Relaxed structures: Cmcm Gd3NbO7(100) on F-43m TiNiSn(110)

1 cell of Gd3NbO7(100) on 3 of TiNiSn(110), with [001] along [1-1-2]; the film is strained by −3.2% and −3.9% in the plane and +4.9% along its normal. The learned potential PET-MAD placed the film on the substrate, for up to three pairs of terminations. DFT then relaxed up to 6 Å on each side of the interface, with the rest of the substrate held and the rest of the film rigid, and the same atoms of each slab alone.

The strained slab of Cmcm Gd3NbO7(100) alone (30 Gd, 10 Nb and 70 O atoms), relaxed in r2SCAN+rVV10:
110
Lattice="4.1671 5.8931 0 -8.3341 5.8931 0 0 0 33.6" pbc="T T F"
O 3.167 5.6 6.81
Gd -2.004 1.448 7.213
O -3.184 5.593 7.284
Gd -3.235 7.765 7.261
O -1.56 9.077 7.634
O 0.168 6.816 7.869
O -2.99 3.207 8.739
O -4.553 8.523 8.707
Gd -4.492 10.935 8.774
O -0.681 1.562 8.908
Nb -0.561 8.17 8.955
Nb -2.714 5.138 9.059
O -2.236 7.067 9.127
O -6.658 5.95 9.228
O 1.843 4.431 9.403
Gd 1.525 2.247 9.453
O -1.147 4.608 9.923
O -3.758 5.555 10.565
O 0.382 7.353 10.647
O -1.464 9.017 10.618
Gd -1.742 2.446 10.736
Gd -3.513 7.974 10.832
Gd 0.738 5.188 11.071
Gd -5.972 5.262 11.153
O 0.347 2.776 11.447
O -5.628 7.639 11.445
O -3.904 10.099 11.458
O 2.751 6.332 11.656
Gd -0.532 8.145 12.616
O -2.512 3.018 12.858
O 1.948 4.165 12.913
Nb 3.597 5.212 12.914
O -0.534 5.816 12.876
O -7.225 6.236 12.924
O -2.748 7.458 12.891
Nb 1.499 2.265 12.966
O -4.805 4.523 12.956
Gd -2.682 5.216 13.29
O 0.349 2.812 14.476
O 2.711 6.153 14.473
O -5.655 7.617 14.463
O -3.858 10.17 14.482
Gd 0.597 5.118 14.681
Gd -5.917 5.306 14.684
Gd -1.8 2.39 14.982
Gd -3.514 8.037 14.988
O -1.448 4.664 15.407
O -3.887 5.763 15.436
O 0.332 7.154 15.443
O -1.473 9.156 15.434
Gd 1.506 2.269 16.501
Gd 3.589 5.217 16.476
O -0.694 1.651 16.792
O -3.084 3.299 16.843
O 1.45 4.528 16.788
Nb -2.652 5.21 16.788
O -6.77 5.899 16.785
O -2.226 7.127 16.838
Nb -0.572 8.157 16.787
O -4.621 8.782 16.79
O -1.488 4.671 18.36
O -3.819 5.759 18.374
O 0.309 7.223 18.379
O -1.457 9.1 18.371
Gd -1.75 2.359 18.581
Gd -3.57 8.065 18.578
Gd 0.653 5.09 18.886
Gd -5.967 5.336 18.88
O 0.28 2.816 19.334
O 2.694 6.209 19.331
O -5.615 7.61 19.304
O -3.835 10.101 19.34
Gd -2.661 5.215 20.398
Gd -0.578 8.164 20.373
Nb 1.515 2.264 20.686
O -2.603 2.952 20.683
O 1.941 4.18 20.736
O -4.861 4.597 20.689
Nb 3.595 5.211 20.684
O -0.454 5.835 20.687
O -7.252 6.245 20.741
O -2.717 7.475 20.686
O 0.286 2.721 22.216
O 2.699 6.171 22.222
O -5.585 7.73 22.164
O -3.851 10.153 22.201
Gd 0.588 5.026 22.474
Gd -5.832 5.427 22.529
Gd -1.818 2.412 22.732
Gd -3.509 8.044 22.802
O -3.685 5.819 22.915
O -1.45 4.623 23.121
O 0.193 7.157 23.097
O -1.572 9.269 23.481
Gd 3.593 5.183 24.106
O -6.947 6.088 24.217
O 1.524 4.54 24.34
O -3.109 3.254 24.408
Gd 1.353 2.349 24.539
Nb -0.601 8.044 24.511
Nb -2.654 5.219 24.579
O -4.582 8.781 24.652
O -0.915 1.613 24.789
O -2.32 7.157 24.854
O -4.234 5.425 25.605
O -1.578 4.603 26.038
Gd -2.082 2.571 26.215
Gd -4.406 7.438 26.28
O 0.034 7.802 26.281
O -6.349 7.836 26.602

The interface (30 Gd, 10 Nb, 33 Ni, 70 O, 33 Sn and 33 Ti atoms), relaxed in r2SCAN+rVV10:
209
Lattice="4.1671 5.8931 0 -8.3341 5.8931 0 0 0 56" pbc="T T F"
Sn 0.001 2.871 7.212
Sn -4.166 8.764 7.212
Sn 0.001 8.764 7.212
Ni -2.083 4.353 7.487
Ni 2.085 4.353 7.487
Ti -4.166 5.792 7.5
Ti 0.001 5.792 7.5
Ni -2.083 10.246 7.487
Ti -4.166 11.685 7.5
Ni 0 1.463 9.435
Ti -2.081 2.945 9.404
Ni -4.167 7.356 9.435
Ni 0 7.356 9.435
Ti -6.248 8.838 9.404
Ti -2.081 8.838 9.404
Sn -6.25 5.905 9.475
Sn -2.083 5.905 9.475
Sn 2.084 5.905 9.475
Ti 0.001 0.003 11.533
Sn -4.167 2.948 11.511
Sn 0 2.948 11.511
Ni -2.083 4.418 11.53
Ni 2.084 4.418 11.53
Ti -4.166 5.896 11.533
Ti 0.001 5.896 11.533
Sn -4.167 8.841 11.511
Ni -2.083 10.311 11.53
Ni 0 1.473 13.596
Ti -2.083 2.947 13.596
Ti 2.084 2.947 13.596
Sn -6.251 5.893 13.596
Sn -2.083 5.893 13.596
Sn 2.083 5.893 13.596
Ni -4.167 7.366 13.596
Ni 0 7.366 13.596
Ti -2.083 8.84 13.596
Ti 0 0 15.679
Sn -4.167 2.947 15.679
Sn 0 2.947 15.679
Ni -6.251 4.42 15.679
Ni -2.084 4.42 15.679
Ni 2.083 4.42 15.679
Ti -4.167 5.893 15.679
Ti 0 5.893 15.679
Sn -4.167 8.84 15.679
Ni 0 1.473 17.763
Ti -2.083 2.947 17.763
Ti 2.084 2.947 17.763
Sn -6.251 5.893 17.763
Sn -2.083 5.893 17.763
Sn 2.083 5.893 17.763
Ni -4.167 7.366 17.763
Ni 0 7.366 17.763
Ti -2.083 8.84 17.763
Ti 0 0 19.846
Sn -4.167 2.947 19.846
Sn 0 2.947 19.846
Ni -6.251 4.42 19.846
Ni -2.084 4.42 19.846
Ni 2.083 4.42 19.846
Ti -4.167 5.893 19.846
Ti 0 5.893 19.846
Sn -4.167 8.84 19.846
Ni 0 1.473 21.93
Ti -2.083 2.947 21.93
Ti 2.084 2.947 21.93
Sn -6.251 5.893 21.93
Sn -2.083 5.893 21.93
Sn 2.083 5.893 21.93
Ni -4.167 7.366 21.93
Ni 0 7.366 21.93
Ti -2.083 8.84 21.93
Sn -0.007 2.958 23.981
Ni -2.106 4.438 24.007
Ni 2.074 4.404 23.986
Ti -8.319 5.897 24.02
Ti -4.215 5.913 24.047
Ti -0.016 5.895 24.009
Sn -4.172 8.838 24.044
Sn -0.041 8.866 23.97
Ni -6.268 4.451 24.057
Ti -2.136 2.941 25.939
Sn 2.12 5.898 26.026
Ni -0.011 7.353 26.014
Ni -0.023 1.485 26.058
Ti 1.988 2.935 26.106
Sn -2.173 5.935 26.114
Ni -4.234 7.386 26.148
Sn -6.297 5.886 26.234
Ti -2.05 8.844 26.155
Sn -0.315 3.06 28.022
Ti 0.067 5.883 27.965
Sn -4.238 9.02 28.034
Sn -3.945 2.919 28.134
Ni 1.979 4.489 28.101
Ni -2.024 10.155 28.207
Ni -2.166 4.763 28.324
Ti -4.318 5.875 28.508
Ti 3.98 5.912 28.463
O -4.288 7.477 29.762
Gd -1.954 7.536 29.914
O -5.341 5.067 29.984
Gd 1.59 2.296 30.09
O -7.792 6.043 30.178
Gd -2.167 2.158 31.075
O -0.464 7.29 31.398
O -2.752 9.113 31.428
Nb -6.45 5.115 31.521
O -5.613 9.586 31.495
O 0.065 2.721 31.571
O -2.161 4.16 31.888
O -5.88 6.979 31.866
Gd -0.058 5.022 32.001
Nb -4.41 8.218 32.041
O 1.805 6.256 32.208
O -3.16 6.865 32.58
O -5.271 4.516 33.012
O -7.571 5.568 33.147
Gd -1.319 8.092 33.345
Gd 1.039 1.995 33.535
Gd -3.107 4.885 33.698
Gd 2.825 5.179 33.753
O -4.908 8.649 33.784
O 0.732 4.108 34.106
O -1.005 6 34.083
O -3.527 2.63 34.251
O -0.916 1.58 34.386
Gd -6.396 5.046 35.201
O -4.203 5.799 35.495
O -2.187 8.648 35.48
Nb -2.261 2.123 35.585
O -1.831 4.046 35.588
Nb -0.192 5.085 35.622
O 1.449 6.106 35.594
O -6.514 7.288 35.619
O -4.372 10.376 35.644
Gd -4.367 8.065 35.913
O -3.459 2.656 37.145
O 0.706 4.163 37.135
O -1.096 5.997 37.148
O -1.101 1.617 37.154
Gd -3.188 4.994 37.353
Gd 2.798 5.18 37.356
Gd 1.025 2.004 37.66
Gd -1.414 8.164 37.654
O -5.196 4.565 38.115
O -7.684 5.6 38.106
O -3.441 7.073 38.079
O -5.29 9.007 38.108
Gd -2.284 2.14 39.148
Gd -0.198 5.087 39.173
O -0.047 2.8 39.462
O -2.347 4.386 39.461
Nb -6.443 5.084 39.459
O 1.955 5.787 39.458
O -6.022 6.986 39.51
O -0.349 7.367 39.464
Nb -4.358 8.027 39.46
O -2.699 9.072 39.515
O -7.626 5.603 41.043
O -3.461 7.109 41.032
O -5.263 8.944 41.046
O -5.268 4.564 41.051
Gd 0.979 2.047 41.25
Gd -1.369 8.127 41.253
Gd -3.143 4.95 41.558
Gd 2.753 5.217 41.552
O -1.029 1.618 42.012
O -3.517 2.653 42.003
O 0.726 4.127 41.976
O -1.123 6.06 42.006
Gd -6.451 5.087 43.045
Gd -4.365 8.033 43.07
Nb -2.276 2.137 43.356
O -1.855 4.04 43.408
Nb -0.191 5.08 43.358
O -4.214 5.746 43.359
O 1.468 6.125 43.413
O -6.514 7.333 43.358
O -2.212 8.733 43.355
O -4.516 10.314 43.361
O -1.059 1.668 44.89
O -3.496 2.607 44.887
O 0.645 4.08 44.879
O -1.033 6.082 44.881
Gd -3.252 5.04 45.22
Gd 2.86 5.131 45.221
Gd 1.111 1.939 45.434
Gd -1.498 8.226 45.429
O -5.272 4.551 45.833
O -7.622 5.619 45.834
O -3.455 7.116 45.811
O -5.264 8.945 45.808
Gd -2.278 2.138 46.75
Gd -0.196 5.084 46.748
O -2.209 4.301 46.984
O 1.814 5.87 46.983
O -5.985 6.968 47.237
O -2.725 9.086 47.236
O -0.027 2.758 47.409
Nb -6.446 5.084 47.425
O -0.366 7.41 47.409
Nb -4.36 8.036 47.401
O -7.641 5.761 48.749
O -3.345 7.121 48.738
O -5.385 8.949 48.725
O -5.264 4.408 48.762
Gd 1.159 1.932 48.871
Gd -1.547 8.232 48.873

The strained slab of Cmcm Gd3NbO7(100) alone (30 Gd, 10 Nb and 70 O atoms), relaxed in r2SCAN+rVV10:
110
Lattice="4.1671 5.8931 0 -8.3341 5.8931 0 0 0 32" pbc="T T F"
Gd 0.956 1.996 6.505
Gd -1.716 8.293 6.504
O -5.393 4.503 6.787
O -7.86 5.785 6.786
O -3.536 7.136 6.801
O -5.558 9.048 6.798
O -0.227 2.828 8.009
Nb -6.625 5.146 8.044
O -0.531 7.463 8.008
Nb -4.547 8.095 8.056
O -6.179 7.037 8.219
O -2.914 9.15 8.218
O -2.434 4.389 8.457
O 1.677 5.903 8.458
Gd -2.463 2.2 8.633
Gd -0.378 5.146 8.636
O -5.496 4.617 9.753
O -7.761 5.676 9.756
O -3.669 7.207 9.766
O -5.423 8.98 9.764
Gd 0.879 2.048 9.979
Gd -1.636 8.244 9.978
Gd -3.401 5.077 10.282
Gd 2.644 5.216 10.283
O -1.264 1.756 10.623
O -3.659 2.643 10.622
O 0.436 4.164 10.621
O -1.195 6.129 10.621
Gd -6.632 5.147 11.804
Gd -4.545 8.091 11.835
O -6.738 7.43 12.03
O -2.353 8.758 12.028
Nb -2.46 2.201 12.126
O -2.042 4.11 12.072
Nb -0.378 5.145 12.133
O -4.476 5.825 12.104
O 1.282 6.186 12.072
O -4.621 10.356 12.106
O -1.285 1.68 13.644
O -3.643 2.719 13.636
O 0.522 4.226 13.626
O -1.28 6.06 13.639
Gd -3.372 5.056 13.843
Gd 2.614 5.243 13.846
Gd -1.598 8.226 14.145
Gd 0.84 2.066 14.151
O -5.38 4.628 14.605
O -7.868 5.662 14.596
O -3.625 7.136 14.569
O -5.474 9.07 14.599
Gd -2.468 2.203 15.638
Gd -0.382 5.149 15.663
Nb -6.627 5.146 15.949
O 1.771 5.849 15.948
O -0.231 2.862 15.952
O -2.531 4.449 15.951
O -6.206 7.049 16.001
O -0.533 7.43 15.954
Nb -4.542 8.089 15.951
O -2.883 9.134 16.006
O -5.452 4.626 17.542
O -7.81 5.666 17.533
O -3.645 7.172 17.523
O -5.447 9.006 17.536
Gd 0.795 2.11 17.741
Gd -1.553 8.189 17.744
Gd -3.327 5.013 18.048
Gd 2.569 5.28 18.042
O -1.213 1.681 18.503
O -3.701 2.716 18.494
O 0.542 4.189 18.467
O -1.307 6.123 18.496
Gd -6.635 5.149 19.536
Gd -4.549 8.096 19.561
Nb -2.46 2.2 19.846
Nb -0.375 5.143 19.848
O -4.398 5.809 19.85
O -6.698 7.396 19.849
O -2.396 8.796 19.845
O -2.039 4.102 19.898
O 1.284 6.188 19.903
O -4.7 10.376 19.852
O -1.243 1.73 21.381
O -3.68 2.669 21.377
O 0.461 4.143 21.37
O -1.217 6.145 21.371
Gd -3.436 5.102 21.711
Gd 2.676 5.193 21.712
Gd 0.927 2.002 21.925
Gd -1.683 8.289 21.92
O -5.456 4.614 22.323
O -7.807 5.681 22.325
O -3.639 7.179 22.302
O -5.448 9.008 22.298
Gd -2.462 2.201 23.241
Gd -0.38 5.147 23.239
O -2.393 4.364 23.475
O 1.63 5.933 23.474
O -6.169 7.031 23.728
O -2.909 9.149 23.726
O -0.211 2.821 23.9
Nb -6.63 5.146 23.916
O -0.55 7.473 23.899
Nb -4.544 8.098 23.892
O -7.825 5.824 25.24
O -3.53 7.184 25.229
O -5.569 9.011 25.215
O -5.448 4.471 25.253
Gd 0.975 1.994 25.362
Gd -1.731 8.295 25.363

The interface (30 Gd, 10 Nb, 33 Ni, 70 O, 33 Sn and 33 Ti atoms), relaxed in r2SCAN+rVV10:
209
Lattice="4.1671 5.8931 0 -8.3341 5.8931 0 0 0 56" pbc="T T F"
Sn 0.001 2.871 7.114
Sn -4.166 8.764 7.114
Sn 0.001 8.764 7.114
Ni -2.083 4.353 7.389
Ni 2.085 4.353 7.389
Ti -4.166 5.792 7.401
Ti 0.001 5.792 7.401
Ni -2.083 10.246 7.389
Ti -4.166 11.685 7.401
Ni 0 1.463 9.337
Ti -2.081 2.945 9.306
Ni -4.167 7.356 9.337
Ni 0 7.356 9.337
Ti -6.248 8.838 9.306
Ti -2.081 8.838 9.306
Sn -6.25 5.905 9.376
Sn -2.083 5.905 9.376
Sn 2.084 5.905 9.376
Ti 0.001 0.003 11.435
Sn -4.167 2.948 11.413
Sn 0 2.948 11.413
Ni -2.083 4.418 11.432
Ni 2.084 4.418 11.432
Ti -4.166 5.896 11.435
Ti 0.001 5.896 11.435
Sn -4.167 8.841 11.413
Ni -2.083 10.311 11.432
Ni 0 1.473 13.498
Ti -2.083 2.947 13.498
Ti 2.084 2.947 13.498
Sn -6.251 5.893 13.498
Sn -2.083 5.893 13.498
Sn 2.083 5.893 13.498
Ni -4.167 7.366 13.498
Ni 0 7.366 13.498
Ti -2.083 8.84 13.498
Ti 0 0 15.581
Sn -4.167 2.947 15.581
Sn 0 2.947 15.581
Ni -6.251 4.42 15.581
Ni -2.084 4.42 15.581
Ni 2.083 4.42 15.581
Ti -4.167 5.893 15.581
Ti 0 5.893 15.581
Sn -4.167 8.84 15.581
Ni 0 1.473 17.665
Ti -2.083 2.947 17.665
Ti 2.084 2.947 17.665
Sn -6.251 5.893 17.665
Sn -2.083 5.893 17.665
Sn 2.083 5.893 17.665
Ni -4.167 7.366 17.665
Ni 0 7.366 17.665
Ti -2.083 8.84 17.665
Ti 0 0 19.748
Sn -4.167 2.947 19.748
Sn 0 2.947 19.748
Ni -6.251 4.42 19.748
Ni -2.084 4.42 19.748
Ni 2.083 4.42 19.748
Ti -4.167 5.893 19.748
Ti 0 5.893 19.748
Sn -4.167 8.84 19.748
Ni 0 1.473 21.832
Ti -2.083 2.947 21.832
Ti 2.084 2.947 21.832
Sn -6.251 5.893 21.832
Sn -2.083 5.893 21.832
Sn 2.083 5.893 21.832
Ni -4.167 7.366 21.832
Ni 0 7.366 21.832
Ti -2.083 8.84 21.832
Sn 0.003 2.951 23.897
Ni -2.08 4.42 23.935
Ni 2.078 4.426 23.919
Ti -4.135 5.887 23.916
Ti -0.016 5.877 23.926
Ti 4.15 5.89 23.904
Sn -4.193 8.844 23.891
Sn 0.022 8.822 23.933
Ni -2.081 10.286 23.865
Sn -6.217 5.963 25.857
Ti -2.154 8.796 25.9
Ni 0.004 1.486 25.971
Ti -1.997 2.918 26.048
Ti 2.076 2.972 25.997
Sn 2.038 5.893 26.02
Ni -0.027 7.29 25.994
Ni -4.148 7.392 26.014
Sn -2.079 5.834 26.079
Ni -6.294 4.504 27.807
Sn -0.137 8.928 27.798
Ti -4.138 11.759 27.874
Sn -4.181 8.956 28.045
Ni -2.014 4.22 28.126
Ti -4.161 5.802 28.124
Sn 0.253 2.795 28.248
Ni 2.113 4.601 28.206
Ti -0.072 5.701 28.341
Gd -2.284 1.781 29.926
O -4.052 5.638 29.898
O -0.207 6.556 30.038
O -1.977 4.057 30.227
Gd -6.101 4.956 30.444
O -2.005 8.715 30.648
Gd 2.75 4.357 31.24
Nb -1.117 7.485 31.636
O -5.442 8.048 31.599
O -3.59 2.609 31.667
Nb -3.057 4.537 31.669
O 2.779 6.846 31.662
O -2.593 6.34 31.921
O -3.519 11.103 31.9
O 0.774 3.856 31.974
Gd 0.778 1.66 32.181
O -4.835 5.029 32.408
O -0.261 6.633 33.322
Gd -4.187 7.326 33.282
O -2.063 8.363 33.303
O -2.236 4.096 33.357
Gd -2.416 1.741 33.548
Gd -2.483 10.466 33.815
Gd 0.035 4.501 33.902
O -6.265 6.921 34.14
O -0.293 2.11 34.208
O 2.1 5.565 34.342
O -4.486 9.339 34.277
Gd -1.24 7.504 35.283
O -3.423 6.728 35.516
O -3.203 2.268 35.643
O 1.336 3.455 35.648
O -5.392 3.945 35.555
Nb 2.998 4.495 35.626
O -3.684 11.443 35.648
Nb 0.941 1.549 35.678
O -1.093 5.238 35.691
Gd -3.209 4.514 35.919
O -0.24 2.09 37.178
O 2.13 5.431 37.197
O -6.244 6.895 37.191
O -4.439 9.447 37.188
Gd 0.022 4.402 37.399
Gd -2.326 10.482 37.396
Gd -4.095 7.318 37.697
Gd 1.786 7.564 37.703
O -4.447 5.044 38.122
O -0.255 6.445 38.149
O -2.008 3.945 38.151
O -2.06 8.446 38.157
Gd 0.933 1.546 39.216
Gd 3.017 4.49 39.19
O -1.274 0.925 39.505
O 0.875 3.809 39.5
Nb -3.243 4.497 39.503
Nb -1.156 7.443 39.501
O -5.201 8.057 39.507
O -3.178 11.072 39.503
O -2.811 6.409 39.558
O 0.498 8.474 39.553
O -2.077 3.949 41.088
O -4.407 5.037 41.075
O -0.271 6.501 41.085
O -2.038 8.378 41.094
Gd -4.145 7.348 41.296
Gd 1.842 7.536 41.293
Gd 0.072 4.371 41.595
Gd -2.381 10.51 41.601
O -0.28 2.097 42.019
O -6.175 6.891 42.049
O -4.422 9.392 42.046
O 2.107 5.5 42.055
Gd -3.234 4.492 43.113
Gd -1.15 7.437 43.088
Nb 0.924 1.55 43.4
O -5.441 3.872 43.402
Nb 3.011 4.497 43.399
O -1.034 5.11 43.404
O -3.292 6.755 43.398
O 0.989 8.126 43.401
O 1.356 3.462 43.455
O -3.669 11.421 43.451
O -0.286 2.068 44.926
O 2.116 5.461 44.938
O -6.173 6.933 44.907
O -4.424 9.399 44.912
Gd 0.013 4.407 45.186
Gd -6.313 4.464 45.234
Gd -3.973 7.229 45.465
O -4.155 4.966 45.636
O -1.897 8.158 45.633
Gd 1.776 7.574 45.82
O -1.7 3.927 46.495
O -0.106 6.189 46.491
Gd 0.947 1.434 46.791
Gd 3.13 4.518 46.792
O -7.341 5.193 46.954
O -3.832 2.711 47.217
O 1.056 3.673 47.193
O 3.013 6.706 47.329
O -2.853 6.436 47.359
O -5.169 8.065 47.402
Nb -3.481 4.537 47.587
Nb -1.276 7.67 47.58
Gd -0.458 4.752 48.232
O -4.839 5.323 48.593
O -2.476 8.687 48.581
Gd -4.079 7.3 48.938
O -2.371 4.299 49.062
O -0.682 6.705 49.057

The strained slab of Cmcm Gd3NbO7(100) alone (30 Gd, 10 Nb and 70 O atoms), relaxed in r2SCAN+rVV10:
110
Lattice="4.1671 5.8931 0 -8.3341 5.8931 0 0 0 32" pbc="T T F"
Gd -2.62 1.954 6.522
O -3.563 4.252 6.462
O -0.292 6.763 6.62
Gd -5.506 5.383 7.035
O -1.957 9.048 7.092
O -1.282 3.428 7.734
O -5.508 7.545 7.812
O 2.683 6.63 7.928
O -2.734 6.369 8.042
Nb -1.249 7.644 7.996
Nb -2.769 4.457 8.206
O -7.366 5.342 8.242
O -3.659 2.611 8.362
Gd 0.655 1.698 8.51
Gd 3.022 4.49 8.499
O 1.082 3.797 8.588
O -4.663 5.022 9.004
Gd -4.179 7.213 9.735
O -0.363 6.548 9.753
O -2.173 8.297 9.765
Gd 1.677 7.575 10.027
O -2.382 4.095 10.12
Gd -2.359 10.444 10.216
Gd -0.075 4.448 10.299
O -4.528 9.393 10.46
O -0.334 2.018 10.589
O 2.167 5.468 10.625
O -6.259 6.932 10.567
Gd -1.265 7.431 11.709
O -3.458 6.672 11.918
O 1.318 3.418 12.014
O -5.38 3.876 11.971
O -3.683 11.358 12.021
Nb 0.933 1.484 12.066
Nb 2.988 4.427 12.051
O -1.07 5.219 12.15
O 0.933 8.043 12.08
Gd -3.19 4.436 12.294
O -0.241 2.021 13.576
O 2.129 5.362 13.595
O -6.245 6.826 13.589
O -4.44 9.378 13.586
Gd 0.021 4.332 13.796
Gd -2.327 10.413 13.793
Gd -4.096 7.248 14.095
Gd 1.785 7.494 14.101
O -2.009 3.875 14.549
O -4.449 4.974 14.52
O -0.256 6.376 14.546
O -2.061 8.377 14.555
Gd 0.932 1.476 15.613
Gd 3.016 4.421 15.588
O 0.874 3.74 15.898
Nb -3.244 4.428 15.901
O 2.892 6.749 15.902
Nb -1.157 7.374 15.899
O -5.202 7.987 15.905
O -3.179 11.003 15.901
O -2.812 6.34 15.956
O 0.497 8.405 15.951
O -2.078 3.879 17.486
O -4.408 4.968 17.473
O -0.273 6.431 17.483
O -2.039 8.308 17.492
Gd -4.146 7.279 17.694
Gd 1.84 7.466 17.691
Gd 0.071 4.302 17.992
Gd -2.382 10.441 17.998
O -0.282 2.028 18.417
O -6.176 6.822 18.447
O -4.424 9.322 18.444
O 2.106 5.43 18.453
Gd -3.236 4.423 19.511
Gd -1.151 7.367 19.486
Nb 0.923 1.481 19.798
Nb 3.01 4.428 19.797
O -1.035 5.041 19.802
O -3.293 6.686 19.796
O 0.988 8.056 19.799
O -1.275 9.696 19.8
O -3.67 11.351 19.849
O 1.355 3.393 19.853
O -0.287 1.998 21.324
O 2.115 5.392 21.336
O -6.174 6.864 21.304
O -4.425 9.33 21.31
Gd 0.012 4.338 21.584
Gd -2.147 10.288 21.632
Gd -3.974 7.16 21.862
O -4.156 4.897 22.034
O -1.898 8.088 22.031
Gd 1.775 7.504 22.218
O -1.702 3.857 22.892
O -0.107 6.12 22.889
Gd 0.946 1.365 23.189
Gd 3.129 4.448 23.19
O -3.175 11.016 23.352
O 1.055 3.604 23.591
O 0.334 8.534 23.615
O 3.012 6.637 23.727
O -2.854 6.367 23.757
O -5.17 7.996 23.8
Nb -3.482 4.467 23.984
Nb -1.277 7.601 23.978
Gd -0.459 4.683 24.63
O -4.84 5.254 24.991
O -2.477 8.617 24.979
Gd -4.08 7.231 25.336
O -2.372 4.23 25.46
O -0.683 6.636 25.455
